Relaxed structures: Fm-3m HfN(100) on Pnma NiSi(001)

10 cells of HfN(100) on 6 of NiSi(001), with [021] along [010]; the film is strained by +1.2% and −1.1% in the plane and +0.2% along its normal. The learned potential PET-MAD placed the film on the substrate, for up to three pairs of terminations. DFT then relaxed up to 6 Å on each side of the interface, with the rest of the substrate held and the rest of the film rigid, and the same atoms of each slab alone.

The interface (60 Hf, 60 N, 60 Ni and 60 Si atoms), relaxed in r2SCAN+rVV10:
240
Lattice="9.9855 0 0 0 10.218 0 0 0 40.32" pbc="T T F"
Si 2.498 0.936 7.133
Si 5.826 0.936 7.133
Si 9.155 0.936 7.133
Si 2.498 6.045 7.133
Si 5.826 6.045 7.133
Si 9.155 6.045 7.133
Ni 0.832 2.421 7.549
Ni 4.16 2.421 7.549
Ni 7.489 2.421 7.549
Ni 0.832 7.53 7.549
Ni 4.16 7.53 7.549
Ni 7.489 7.53 7.549
Ni 0.833 5.022 8.212
Ni 4.161 5.022 8.212
Ni 7.49 5.022 8.212
Ni 0.833 10.131 8.212
Ni 4.161 10.131 8.212
Ni 7.49 10.131 8.212
Si 2.496 3.463 8.687
Si 5.825 3.463 8.687
Si 9.153 3.463 8.687
Si 2.496 8.572 8.687
Si 5.825 8.572 8.687
Si 9.153 8.572 8.687
Si 0.832 1.612 9.704
Si 4.161 1.612 9.704
Si 7.489 1.612 9.704
Si 0.832 6.721 9.704
Si 4.161 6.721 9.704
Si 7.489 6.721 9.704
Ni 2.496 0.024 10.259
Ni 5.825 0.024 10.259
Ni 9.153 0.024 10.259
Ni 2.496 5.133 10.259
Ni 5.825 5.133 10.259
Ni 9.153 5.133 10.259
Ni 2.496 2.599 10.92
Ni 5.825 2.599 10.92
Ni 9.153 2.599 10.92
Ni 2.496 7.708 10.92
Ni 5.825 7.708 10.92
Ni 9.153 7.708 10.92
Si 0.833 4.193 11.516
Si 4.161 4.193 11.516
Si 7.49 4.193 11.516
Si 0.833 9.302 11.516
Si 4.161 9.302 11.516
Si 7.49 9.302 11.516
Si 2.496 0.914 12.431
Si 5.825 0.914 12.431
Si 9.153 0.914 12.431
Si 2.496 6.023 12.431
Si 5.825 6.023 12.431
Si 9.153 6.023 12.431
Ni 0.832 2.513 13.02
Ni 4.161 2.513 13.02
Ni 7.489 2.513 13.02
Ni 0.832 7.622 13.02
Ni 4.161 7.622 13.02
Ni 7.489 7.622 13.02
Ni 0.832 5.068 13.702
Ni 4.161 5.068 13.702
Ni 7.489 5.068 13.702
Ni 0.832 10.177 13.702
Ni 4.161 10.177 13.702
Ni 7.489 10.177 13.702
Si 2.496 3.469 14.291
Si 5.825 3.469 14.291
Si 9.153 3.469 14.291
Si 2.496 8.578 14.291
Si 5.825 8.578 14.291
Si 9.153 8.578 14.291
Si 0.843 1.624 15.22
Si 4.167 1.647 15.208
Si 4.16 6.725 15.247
Si 7.515 6.723 15.185
Si 0.824 6.761 15.238
Si 7.476 1.626 15.254
Ni 9.161 0.04 15.809
Ni 5.808 0.066 15.778
Ni 5.851 5.098 15.814
Ni 9.19 5.149 15.773
Ni 2.445 5.152 15.795
Ni 2.526 0.021 15.853
Ni 5.891 7.63 16.399
Ni 9.185 2.534 16.489
Ni 2.502 2.59 16.475
Ni 5.784 2.58 16.522
Ni 2.497 7.686 16.504
Ni 9.091 7.758 16.471
Si 4.252 9.196 17.016
Si 7.445 9.337 17.029
Si 0.83 4.121 17.094
Si 7.564 4.109 17.053
Si 4.104 4.207 17.057
Si 0.809 9.319 17.093
Si 2.597 0.882 17.988
Si 9.036 6.163 17.988
Si 5.984 5.826 18.053
Si 2.388 6.037 18.108
Si 9.277 0.967 18.22
Si 5.544 1.133 18.312
Ni 4.42 7.432 18.411
Ni 0.771 7.631 18.523
Ni 7.566 2.451 18.609
Ni 7.139 7.662 18.618
Ni 1.14 2.495 18.82
Ni 3.851 2.658 18.767
Ni 7.352 0.021 19.103
Ni 0.553 5.028 19.176
Ni 4.142 5.09 19.175
Ni 7.757 4.918 19.263
Ni 1.051 10.108 19.308
Si 5.861 3.63 19.424
Si 2.739 8.451 19.367
Si 8.98 8.742 19.356
Si 5.354 9.158 19.398
Si 9.301 3.235 19.906
Ni 3.55 0.454 19.98
Si 2.372 4.085 20.016
Hf 6.473 7.105 21.255
Hf 8.362 0.868 21.482
Hf 4.472 2.996 21.615
Hf 1.442 1.841 21.661
Hf 3.488 6.186 21.672
N 9.404 2.993 21.799
Hf 7.299 4.014 21.765
Hf 0.363 5.186 21.805
N 3.442 0.96 21.923
N 2.392 3.988 21.879
Hf 9.41 8.123 21.916
Hf 2.419 9.092 21.87
Hf 5.482 10.1 21.851
N 0.421 10.151 21.902
N 6.437 1.904 21.971
N 5.446 5.161 21.992
N 8.387 6.141 21.968
N 1.401 7.073 22.007
N 4.495 8.038 22.018
N 7.409 9.05 22.037
N 8.418 0.938 24.019
N 1.424 1.971 23.971
N 4.424 2.993 24.007
N 7.415 4.017 24.038
N 0.416 5.023 24.026
N 3.424 6.047 24.027
Hf 3.439 0.967 24.122
Hf 6.433 1.962 24.137
Hf 9.401 2.971 24.085
Hf 2.424 4.003 24.083
Hf 5.417 5.048 24.119
N 9.415 8.108 24.113
N 2.448 9.113 24.093
N 5.42 10.126 24.097
Hf 8.377 6.062 24.157
Hf 1.432 7.058 24.183
N 6.426 7.08 24.174
Hf 4.463 8.066 24.154
Hf 7.426 9.123 24.162
Hf 0.423 10.169 24.157
Hf 1.425 1.967 26.317
Hf 7.422 3.998 26.346
Hf 0.436 5.018 26.332
N 3.428 0.942 26.4
Hf 8.43 0.953 26.361
N 6.423 1.966 26.419
Hf 4.421 2.988 26.354
N 9.418 2.988 26.384
N 2.43 4.001 26.386
N 5.427 5.03 26.415
Hf 3.423 6.037 26.361
N 8.411 6.048 26.426
N 1.437 7.071 26.441
Hf 6.42 7.064 26.405
N 4.429 8.095 26.424
Hf 9.43 8.101 26.358
Hf 2.423 9.118 26.36
N 7.42 9.109 26.434
N 0.431 10.14 26.424
Hf 5.426 10.148 26.364
Hf 3.427 0.941 28.637
N 8.42 0.941 28.637
N 1.43 1.963 28.637
Hf 6.423 1.963 28.637
N 4.426 2.985 28.637
Hf 9.419 2.985 28.637
Hf 2.429 4.006 28.637
N 7.421 4.006 28.637
N 0.432 5.028 28.637
Hf 5.424 5.028 28.637
N 3.427 6.05 28.637
Hf 8.42 6.05 28.637
Hf 1.43 7.072 28.637
N 6.423 7.072 28.637
Hf 4.426 8.094 28.637
N 9.419 8.094 28.637
N 2.429 9.115 28.637
Hf 7.421 9.115 28.637
Hf 0.432 10.137 28.637
N 5.424 10.137 28.637
N 3.43 0.941 30.909
Hf 8.422 0.941 30.888
Hf 1.432 1.962 30.888
N 6.426 1.963 30.909
Hf 4.428 2.984 30.888
N 9.422 2.985 30.909
N 2.432 4.007 30.909
Hf 7.424 4.006 30.888
Hf 0.434 5.028 30.888
N 5.428 5.028 30.909
Hf 3.43 6.05 30.888
N 8.423 6.05 30.909
N 1.433 7.072 30.909
Hf 6.425 7.071 30.888
N 4.429 8.094 30.909
Hf 9.421 8.093 30.888
Hf 2.431 9.115 30.888
N 7.425 9.116 30.909
N 0.435 10.137 30.909
Hf 5.427 10.137 30.888
Hf 3.433 0.941 33.046
Hf 6.428 1.963 33.046
Hf 9.424 2.985 33.046
Hf 2.434 4.007 33.046
Hf 5.43 5.029 33.046
Hf 8.425 6.05 33.046
Hf 1.435 7.072 33.046
Hf 4.431 8.094 33.046
Hf 7.427 9.116 33.046
Hf 0.437 10.137 33.046
N 8.426 0.942 33.247
N 1.437 1.964 33.247
N 4.432 2.985 33.247
N 7.428 4.007 33.247
N 0.438 5.029 33.247
N 3.434 6.051 33.247
N 6.429 7.073 33.247
N 9.425 8.094 33.247
N 2.435 9.116 33.247
N 5.431 10.138 33.247

The strained slab of Fm-3m HfN(100) alone (60 Hf and 60 N atoms), relaxed in r2SCAN+rVV10:
120
Lattice="9.9855 0 0 0 10.218 0 0 0 25.6" pbc="T T F"
N 3.447 0.922 7.096
N 6.442 1.944 7.096
N 9.438 2.966 7.096
N 2.448 3.988 7.096
N 5.444 5.009 7.096
N 8.44 6.031 7.096
N 1.45 7.053 7.096
N 4.445 8.075 7.096
N 7.441 9.097 7.096
N 0.451 10.118 7.096
Hf 8.439 0.922 7.285
Hf 1.45 1.944 7.285
Hf 4.445 2.966 7.285
Hf 7.441 3.988 7.285
Hf 0.451 5.009 7.285
Hf 3.447 6.031 7.285
Hf 6.442 7.053 7.285
Hf 9.438 8.075 7.285
Hf 2.448 9.097 7.285
Hf 5.444 10.118 7.285
N 8.439 0.922 9.389
N 1.45 1.944 9.389
N 4.445 2.966 9.389
N 7.441 3.988 9.389
N 0.451 5.01 9.389
N 3.447 6.031 9.389
N 6.442 7.053 9.389
N 9.438 8.075 9.389
N 2.448 9.097 9.389
N 5.444 10.118 9.389
Hf 3.447 0.922 9.456
Hf 6.442 1.944 9.456
Hf 9.438 2.966 9.456
Hf 2.448 3.988 9.456
Hf 5.444 5.009 9.456
Hf 8.439 6.031 9.456
Hf 1.45 7.053 9.456
Hf 4.445 8.075 9.456
Hf 7.441 9.097 9.456
Hf 0.451 10.118 9.456
Hf 8.439 0.923 11.618
Hf 1.45 1.945 11.618
Hf 4.445 2.966 11.618
Hf 7.441 3.988 11.618
Hf 0.451 5.01 11.618
Hf 3.447 6.032 11.618
Hf 6.442 7.053 11.618
Hf 9.438 8.075 11.618
Hf 2.448 9.097 11.618
Hf 5.444 10.119 11.618
N 3.447 0.923 11.725
N 6.442 1.944 11.725
N 9.438 2.966 11.725
N 2.448 3.988 11.725
N 5.444 5.01 11.725
N 8.44 6.032 11.725
N 1.45 7.053 11.725
N 4.445 8.075 11.725
N 7.441 9.097 11.725
N 0.451 10.119 11.725
Hf 3.447 0.923 13.923
N 8.439 0.923 13.923
N 1.45 1.944 13.923
Hf 6.442 1.944 13.923
N 4.445 2.966 13.923
Hf 9.438 2.966 13.923
Hf 2.448 3.988 13.923
N 7.441 3.988 13.923
N 0.451 5.01 13.923
Hf 5.444 5.01 13.923
N 3.447 6.032 13.923
Hf 8.439 6.032 13.923
Hf 1.45 7.053 13.923
N 6.442 7.053 13.923
Hf 4.445 8.075 13.923
N 9.438 8.075 13.923
N 2.448 9.097 13.923
Hf 7.441 9.097 13.923
Hf 0.451 10.119 13.923
N 5.444 10.119 13.923
N 3.45 0.923 16.195
Hf 8.442 0.922 16.174
Hf 1.452 1.944 16.174
N 6.446 1.945 16.195
Hf 4.447 2.966 16.174
N 9.441 2.966 16.195
N 2.451 3.988 16.195
Hf 7.443 3.988 16.174
Hf 0.453 5.01 16.174
N 5.447 5.01 16.195
Hf 3.449 6.031 16.174
N 8.443 6.032 16.195
N 1.453 7.054 16.195
Hf 6.445 7.053 16.174
N 4.448 8.075 16.195
Hf 9.44 8.075 16.174
Hf 2.45 9.097 16.174
N 7.444 9.097 16.195
N 0.454 10.119 16.195
Hf 5.446 10.119 16.174
Hf 3.452 0.923 18.332
Hf 6.448 1.945 18.332
Hf 9.443 2.967 18.332
Hf 2.453 3.989 18.332
Hf 5.449 5.01 18.332
Hf 8.445 6.032 18.332
Hf 1.455 7.054 18.332
Hf 4.45 8.076 18.332
Hf 7.446 9.097 18.332
Hf 0.456 10.119 18.332
N 8.446 0.923 18.532
N 1.456 1.945 18.532
N 4.452 2.967 18.532
N 7.447 3.989 18.532
N 0.457 5.011 18.532
N 3.453 6.032 18.532
N 6.449 7.054 18.532
N 9.444 8.076 18.532
N 2.454 9.098 18.532
N 5.45 10.12 18.532
